Relaxed structures from a DFT study of HNEtMe adsorbed on bare Ge(100), with buckled dimers (p(2×2))

They can include metastable forms and reference structures, such as a clean host or a free molecule. Learned potentials proposed many of the starting structures, and made any amorphous part.

A slab (C3Ge56H25N), relaxed in r2SCAN+rVV10 with the first 32 atoms held:
85
Lattice="11.3135 0 0 0 11.3135 0 0 0 31" pbc="T T F"
H 3.683 0.842 5.007
H 9.322 0.855 5
H 4.815 1.974 5.007
H 10.459 1.992 5
H 0.855 3.665 5
H 6.498 3.683 5.007
H 1.992 4.802 5
H 7.63 4.815 5.007
H 3.665 6.511 5
H 9.34 6.498 5.007
H 4.802 7.649 5
H 10.472 7.63 5.007
H 0.842 9.34 5.007
H 6.511 9.322 5
H 1.974 10.472 5.007
H 7.649 10.459 5
Ge 2.828 0 5.938
Ge 8.485 0 5.938
Ge 0 2.828 5.938
Ge 5.657 2.828 5.938
Ge 2.828 5.657 5.938
Ge 8.485 5.657 5.938
Ge 0 8.485 5.938
Ge 5.657 8.485 5.938
Ge 1.414 1.414 7.353
Ge 7.071 1.414 7.353
Ge 4.243 4.243 7.353
Ge 9.899 4.243 7.353
Ge 1.414 7.071 7.353
Ge 7.071 7.071 7.353
Ge 4.243 9.899 7.353
Ge 9.899 9.899 7.353
Ge 11.304 0.008 8.761
Ge 8.525 2.783 8.76
Ge 2.789 2.871 8.761
Ge 0.021 5.647 8.755
Ge 5.648 5.664 8.762
Ge 2.872 8.438 8.762
Ge 8.442 8.529 8.759
Ge 5.664 11.305 8.759
Ge 4.231 1.442 10.085
Ge 7.088 4.214 10.084
Ge 9.89 7.091 10.063
Ge 1.436 9.877 10.083
Ge 9.918 1.392 10.261
Ge 1.404 4.269 10.263
Ge 4.261 7.048 10.267
Ge 7.044 9.919 10.26
Ge 8.497 5.666 11.427
Ge 2.83 0.003 11.459
Ge 5.632 2.848 11.482
Ge 11.301 8.492 11.469
Ge 8.464 0.009 11.718
Ge 11.309 2.842 11.705
Ge 2.837 5.654 11.742
Ge 5.659 8.479 11.722
Ge 1.554 1.449 13.037
Ge 9.739 4.222 13.03
Ge 7.235 7.046 12.991
Ge 7.1 1.588 13.059
Ge 4.239 4.097 13.084
Ge 1.435 7.23 13.059
Ge 9.833 9.747 13.062
Ge 4.092 9.879 13.056
Ge 4.964 0.708 13.838
Ge 10.607 6.354 13.829
Ge 0.655 10.638 13.824
Ge 6.314 5.025 14.066
Ge 3.253 2.375 14.647
Ge 8.891 8.017 14.63
Ge 2.344 8.971 14.638
Ge 8.083 3.263 14.662
H 5.285 7.562 15.115
H 3.998 6.531 15.726
N 5.926 5.775 15.98
C 4.989 6.93 15.957
H 6.845 6.132 16.253
H 4.561 4.314 16.607
H 6.265 3.92 16.904
C 5.522 4.716 16.928
H 4.358 8.61 17.11
C 4.996 7.735 17.24
H 6.006 8.084 17.472
H 5.439 5.108 17.942
H 4.613 7.171 18.091

A slab (C3Ge56H25N), relaxed in r2SCAN+rVV10 with the first 32 atoms held:
85
Lattice="11.3135 0 0 0 11.3135 0 0 0 31" pbc="T T F"
H 3.683 0.842 5.007
H 9.322 0.855 5
H 4.815 1.974 5.007
H 10.459 1.992 5
H 0.855 3.665 5
H 6.498 3.683 5.007
H 1.992 4.802 5
H 7.63 4.815 5.007
H 3.665 6.511 5
H 9.34 6.498 5.007
H 4.802 7.649 5
H 10.472 7.63 5.007
H 0.842 9.34 5.007
H 6.511 9.322 5
H 1.974 10.472 5.007
H 7.649 10.459 5
Ge 2.828 0 5.938
Ge 8.485 0 5.938
Ge 0 2.828 5.938
Ge 5.657 2.828 5.938
Ge 2.828 5.657 5.938
Ge 8.485 5.657 5.938
Ge 0 8.485 5.938
Ge 5.657 8.485 5.938
Ge 1.414 1.414 7.353
Ge 7.071 1.414 7.353
Ge 4.243 4.243 7.353
Ge 9.899 4.243 7.353
Ge 1.414 7.071 7.353
Ge 7.071 7.071 7.353
Ge 4.243 9.899 7.353
Ge 9.899 9.899 7.353
Ge 11.306 0.005 8.761
Ge 8.533 2.782 8.76
Ge 2.784 2.866 8.758
Ge 0.009 5.644 8.76
Ge 5.652 5.673 8.756
Ge 2.874 8.446 8.761
Ge 8.437 8.528 8.761
Ge 5.665 11.302 8.762
Ge 4.211 1.424 10.082
Ge 7.091 4.223 10.069
Ge 9.871 7.086 10.077
Ge 1.441 9.884 10.087
Ge 9.919 1.382 10.265
Ge 1.393 4.256 10.258
Ge 4.275 7.061 10.26
Ge 7.05 9.919 10.269
Ge 5.663 2.825 11.428
Ge 11.31 8.48 11.45
Ge 8.492 5.642 11.472
Ge 2.845 11.286 11.488
Ge 8.477 -0.001 11.732
Ge 0.016 2.8 11.72
Ge 2.848 5.648 11.692
Ge 5.661 8.492 11.744
Ge 7.031 1.568 13.005
Ge 4.238 4.091 13.015
Ge 1.447 7.197 13.013
Ge 1.605 1.454 13.075
Ge 9.747 4.163 13.058
Ge 7.248 7.106 13.071
Ge 9.892 9.746 13.053
Ge 4.094 9.889 13.083
Ge 6.367 4.963 13.818
Ge 10.649 6.291 13.814
Ge 0.721 10.623 13.829
Ge 5.017 0.639 14.103
Ge 8.01 3.238 14.628
Ge 9.008 7.993 14.649
Ge 2.363 8.887 14.627
Ge 3.281 2.459 14.673
H 6.938 9.843 15.228
H 7.797 0.082 15.312
C 7.096 10.74 15.827
N 5.797 0.108 15.997
H 4.703 9.677 16.317
H 2.979 0.148 16.381
H 5.954 1.01 16.448
H 7.508 10.451 16.797
C 4.907 10.6 16.865
C 3.621 11.293 17.247
H 3.807 0.944 17.724
H 5.481 10.336 17.759
H 3.074 10.661 17.947

A slab (C3Ge56H25N), relaxed in r2SCAN+rVV10 with the first 32 atoms held:
85
Lattice="11.3135 0 0 0 11.3135 0 0 0 31" pbc="T T F"
H 3.683 0.842 5.007
H 9.322 0.855 5
H 4.815 1.974 5.007
H 10.459 1.992 5
H 0.855 3.665 5
H 6.498 3.683 5.007
H 1.992 4.802 5
H 7.63 4.815 5.007
H 3.665 6.511 5
H 9.34 6.498 5.007
H 4.802 7.649 5
H 10.472 7.63 5.007
H 0.842 9.34 5.007
H 6.511 9.322 5
H 1.974 10.472 5.007
H 7.649 10.459 5
Ge 2.828 0 5.938
Ge 8.485 0 5.938
Ge 0 2.828 5.938
Ge 5.657 2.828 5.938
Ge 2.828 5.657 5.938
Ge 8.485 5.657 5.938
Ge 0 8.485 5.938
Ge 5.657 8.485 5.938
Ge 1.414 1.414 7.353
Ge 7.071 1.414 7.353
Ge 4.243 4.243 7.353
Ge 9.899 4.243 7.353
Ge 1.414 7.071 7.353
Ge 7.071 7.071 7.353
Ge 4.243 9.899 7.353
Ge 9.899 9.899 7.353
Ge 11.305 0.008 8.761
Ge 8.531 2.785 8.758
Ge 2.786 2.87 8.761
Ge 0.01 5.649 8.759
Ge 5.649 5.665 8.761
Ge 2.876 8.441 8.759
Ge 8.443 8.527 8.763
Ge 5.667 11.296 8.757
Ge 4.223 1.424 10.073
Ge 7.095 4.218 10.077
Ge 9.873 7.081 10.084
Ge 1.436 9.874 10.079
Ge 9.921 1.395 10.262
Ge 1.392 4.266 10.262
Ge 4.267 7.054 10.264
Ge 7.05 9.919 10.267
Ge 5.649 2.819 11.44
Ge 2.818 0.004 11.467
Ge 8.465 5.672 11.467
Ge 11.311 8.482 11.46
Ge 8.475 0.015 11.721
Ge 11.299 2.845 11.722
Ge 2.834 5.655 11.716
Ge 5.661 8.484 11.733
Ge 4.263 4.087 12.995
Ge 9.872 9.759 13.044
Ge 1.563 1.467 13.059
Ge 7.103 1.597 13.058
Ge 9.723 4.225 13.056
Ge 7.222 7.073 13.053
Ge 1.447 7.224 13.053
Ge 4.092 9.886 13.059
Ge 4.963 0.72 13.83
Ge 10.614 6.359 13.823
Ge 0.689 10.641 13.844
Ge 6.262 5.041 14.086
Ge 3.285 2.42 14.625
Ge 8.936 8.047 14.633
Ge 2.373 8.945 14.65
Ge 8.055 3.272 14.694
H 5.197 7.589 15.356
H 4.373 5.423 15.722
N 5.358 5.594 15.924
C 5.52 7.038 16.243
H 6.59 7.22 16.367
H 5.622 3.664 16.707
C 5.752 4.696 17.028
H 6.803 4.864 17.258
H 3.673 7.23 17.357
C 4.729 7.491 17.455
H 4.784 8.578 17.525
H 5.142 4.877 17.913
H 5.116 7.076 18.385
